Relaxed structures: P3121 GeO2(10-10) on Cmc21 Si2N2O(100)

1 cell of GeO2(10-10) on 1 of Si2N2O(100), with [1-210] along [001]; the film is strained by −1.6% and −2.9% in the plane and +2.3% along its normal. The learned potential PET-MAD placed the film on the substrate, for up to three pairs of terminations. DFT then relaxed up to 6 Å on each side of the interface, with the rest of the substrate held and the rest of the film rigid, and the same atoms of each slab alone.

The interface (15 Ge, 20 N, 40 O and 20 Si atoms), relaxed in r2SCAN+rVV10:
95
Lattice="4.8488 0 0 0 5.4893 0 0 0 60.48" pbc="T T F"
O 0.34 1.614 7.701
Si 0.057 1.877 9.169
N 3.216 2.065 9.742
Si 2.4 3.494 9.728
N 0.759 3.452 9.766
N 3.203 4.841 10.26
N 0.746 0.736 10.358
Si 2.412 0.851 10.66
Si 0.031 4.72 10.668
O 2.706 1.145 12.233
O 0.224 4.321 12.233
Si 2.423 0.83 13.802
Si 4.848 4.659 13.802
N 0.749 0.682 14.164
N 3.174 4.807 14.164
N 3.174 2.062 14.741
N 0.749 3.427 14.741
Si 4.848 1.915 15.104
Si 2.423 3.575 15.104
O 0.255 1.574 16.671
O 2.679 3.915 16.671
Si 4.848 1.915 18.239
Si 2.423 3.575 18.239
N 3.174 2.062 18.602
N 0.749 3.427 18.602
N 0.749 0.682 19.178
N 3.174 4.807 19.178
Si 2.423 0.83 19.541
Si 4.848 4.659 19.541
O 2.679 1.171 21.108
O 0.255 4.319 21.108
Si 2.423 0.83 22.676
Si 4.848 4.659 22.676
N 0.749 0.682 23.039
N 3.174 4.807 23.039
N 3.174 2.062 23.616
N 0.749 3.427 23.616
Si 4.848 1.915 23.978
Si 2.423 3.575 23.978
O 0.295 1.588 25.541
O 2.654 3.909 25.55
Si 0.027 1.878 27.115
Si 2.441 3.526 27.114
N 3.194 2.006 27.43
N 0.781 3.372 27.559
N 0.782 0.629 28.024
N 3.209 4.743 28.046
Si 2.454 0.768 28.371
Si 0.02 4.635 28.466
O 2.798 1.047 29.925
O 0.247 4.511 30.082
O 0.445 1.992 31.263
Ge 2.167 1.745 31.36
Ge 4.612 3.594 31.478
O 2.891 3.323 31.596
O 2.489 0.623 32.644
O 0.275 4.242 33
Ge 1.252 0.01 33.704
O 0.167 1.303 34.149
O 2.159 4.876 35.052
O 2.673 2.142 35.504
Ge 4.345 1.703 35.692
Ge 1.911 3.569 36.174
O 0.245 3.117 36.386
O 4.589 0.374 36.787
O 2.523 4.034 37.733
Ge 3.565 5.385 38.112
O 2.526 1.249 38.488
O 4.587 4.902 39.436
O 0.246 2.158 39.84
Ge 1.913 1.706 40.049
Ge 4.336 3.569 40.539
O 2.67 3.117 40.751
O 2.165 0.374 41.153
O 0.098 4.034 42.098
Ge 1.14 5.385 42.477
O 0.102 1.249 42.853
O 2.163 4.902 43.802
O 2.67 2.158 44.205
Ge 4.337 1.706 44.414
Ge 1.911 3.569 44.904
O 0.245 3.117 45.116
O 4.589 0.374 45.518
O 2.527 4.032 46.463
Ge 3.584 5.366 46.846
O 2.597 1.252 47.294
O 4.663 4.865 48.119
O 0.324 2.113 48.81
Ge 2.019 1.707 48.866
Ge 4.43 3.616 49.31
O 2.763 3.15 49.505
O 2.227 0.344 49.946
O 0.132 4.171 50.868
Ge 1.218 5.445 51.333
O 1.291 0.699 52.767

The strained slab of P3121 GeO2(10-10) alone (15 Ge and 30 O atoms), relaxed in r2SCAN+rVV10:
45
Lattice="4.8488 0 0 0 5.4893 0 0 0 35.84" pbc="T T F"
O 0.458 2.618 7.043
Ge 4.465 3.923 7.887
O 0.327 5.471 7.936
O 2.771 3.742 7.959
Ge 1.658 2.427 8.339
O 2.445 1.026 8.896
O 0.594 3.506 9.442
Ge 1.23 5.375 9.634
O 0.054 1.043 10.234
O 2.218 4.846 11.02
O 2.695 2.148 11.549
Ge 4.365 1.694 11.737
Ge 1.934 3.574 12.215
O 0.268 3.122 12.427
O 4.612 0.378 12.828
O 2.545 4.038 13.774
Ge 3.587 5.389 14.152
O 2.549 1.254 14.529
O 4.609 4.907 15.477
O 0.268 2.163 15.88
Ge 1.935 1.711 16.09
Ge 4.358 3.574 16.58
O 2.692 3.122 16.792
O 2.187 0.378 17.193
O 0.121 4.038 18.139
Ge 1.163 5.389 18.517
O 0.124 1.254 18.894
O 2.185 4.907 19.842
O 2.693 2.163 20.245
Ge 4.36 1.711 20.455
Ge 1.934 3.574 20.945
O 0.268 3.122 21.157
O 4.612 0.378 21.558
O 2.55 4.037 22.503
Ge 3.607 5.37 22.886
O 2.62 1.256 23.334
O 4.686 4.869 24.16
Ge 2.042 1.711 24.907
O 0.347 2.118 24.851
Ge 4.452 3.62 25.351
O 2.785 3.155 25.545
O 2.249 0.348 25.987
O 0.154 4.175 26.909
Ge 1.24 5.449 27.374
O 1.313 0.703 28.807

The interface (15 Ge, 20 N, 40 O and 20 Si atoms), relaxed in r2SCAN+rVV10:
95
Lattice="4.8488 0 0 0 5.4893 0 0 0 57.6" pbc="T T F"
O 0.34 1.614 6.99
Si 0.057 1.877 8.459
N 3.216 2.065 9.031
Si 2.4 3.494 9.018
N 0.759 3.452 9.055
N 3.203 4.841 9.549
N 0.746 0.736 9.647
Si 2.412 0.851 9.95
Si 0.031 4.72 9.958
O 2.706 1.145 11.522
O 0.224 4.321 11.523
Si 2.423 0.83 13.092
Si 4.848 4.659 13.092
N 0.749 0.682 13.454
N 3.174 4.807 13.454
N 3.174 2.062 14.031
N 0.749 3.427 14.031
Si 4.848 1.915 14.393
Si 2.423 3.575 14.393
O 0.255 1.574 15.961
O 2.679 3.915 15.961
Si 4.848 1.915 17.529
Si 2.423 3.575 17.529
N 3.174 2.062 17.891
N 0.749 3.427 17.891
N 0.749 0.682 18.468
N 3.174 4.807 18.468
Si 2.423 0.83 18.83
Si 4.848 4.659 18.83
O 2.679 1.171 20.398
O 0.255 4.319 20.398
Si 2.423 0.83 21.966
Si 4.848 4.659 21.966
N 0.749 0.682 22.328
N 3.174 4.807 22.328
N 3.174 2.062 22.905
N 0.749 3.427 22.905
Si 4.848 1.915 23.267
Si 2.423 3.575 23.267
O 0.279 1.61 24.847
O 2.662 3.914 24.828
Si 0.037 1.933 26.423
Si 2.453 3.587 26.399
N 3.21 2.087 26.77
N 0.796 3.435 26.84
N 3.222 4.84 27.257
N 0.799 0.708 27.369
Si 2.482 0.836 27.704
Si 0.018 4.686 27.72
O 2.852 1.06 29.278
O 0.035 4.501 29.354
Ge 4.006 0.228 30.29
O 0.334 1.401 30.792
O 3.079 5.006 31.581
O 2.662 2.259 32.182
Ge 0.969 1.872 32.326
Ge 3.401 3.745 32.74
O 0.247 3.373 32.871
O 0.691 0.601 33.489
O 2.809 4.233 34.301
Ge 1.785 0.088 34.741
O 2.829 1.433 35.133
O 0.785 5.075 36.073
O 0.277 2.331 36.476
Ge 3.459 1.879 36.685
Ge 1.036 3.743 37.176
O 2.702 3.29 37.388
O 3.207 0.547 37.789
O 0.425 4.207 38.735
Ge 4.231 0.068 39.113
O 0.421 1.422 39.49
O 3.209 5.075 40.438
O 2.701 2.331 40.841
Ge 1.035 1.879 41.051
Ge 3.461 3.743 41.541
O 0.278 3.29 41.753
O 0.782 0.547 42.154
O 2.849 4.207 43.1
Ge 1.807 0.068 43.478
O 2.846 1.422 43.855
O 0.785 5.075 44.803
O 0.277 2.331 45.206
Ge 3.459 1.879 45.416
Ge 1.03 3.758 45.889
O 2.703 3.316 46.078
O 3.176 0.606 46.608
O 0.481 4.4 47.39
Ge 4.168 0.082 47.992
O 4.798 1.942 48.185
O 2.947 4.428 48.726
Ge 3.738 3.029 49.291
Ge 0.939 1.536 49.749
O 2.635 1.714 49.704
O 0.214 5.479 49.691
O 0.106 2.853 50.572

The strained slab of P3121 GeO2(10-10) alone (15 Ge and 30 O atoms), relaxed in r2SCAN+rVV10:
45
Lattice="4.8488 0 0 0 5.4893 0 0 0 33.6" pbc="T T F"
O 0.557 1.368 6.912
O 1.13 4.118 6.941
Ge 1.236 2.642 7.868
Ge 0.393 5.411 7.851
O 3.601 4.968 8.226
O 2.865 2.296 8.346
Ge 3.623 3.549 9.288
O 1.069 0.347 9.42
O 0.429 3.024 9.411
O 2.941 4.058 10.789
Ge 1.883 5.464 10.895
O 2.873 1.366 11.247
O 0.782 5.069 12.197
O 0.274 2.325 12.6
Ge 3.456 1.873 12.809
Ge 1.033 3.736 13.299
O 2.699 3.284 13.511
O 3.204 0.541 13.913
O 0.422 4.201 14.858
Ge 4.229 0.062 15.237
O 0.418 1.416 15.614
O 3.206 5.069 16.562
O 2.699 2.325 16.965
Ge 1.032 1.873 17.174
Ge 3.458 3.736 17.665
O 0.275 3.284 17.877
O 0.78 0.541 18.278
O 2.846 4.201 19.223
Ge 1.804 0.062 19.602
O 2.843 1.416 19.979
O 0.782 5.069 20.927
O 0.274 2.325 21.33
Ge 3.456 1.873 21.539
Ge 1.027 3.752 22.012
O 2.7 3.309 22.202
O 3.173 0.6 22.731
O 0.478 4.394 23.514
Ge 4.166 0.075 24.116
O 4.795 1.936 24.308
O 2.944 4.421 24.85
Ge 3.735 3.023 25.414
O 2.632 1.707 25.828
O 0.211 5.473 25.815
Ge 0.937 1.53 25.872
O 0.103 2.847 26.696
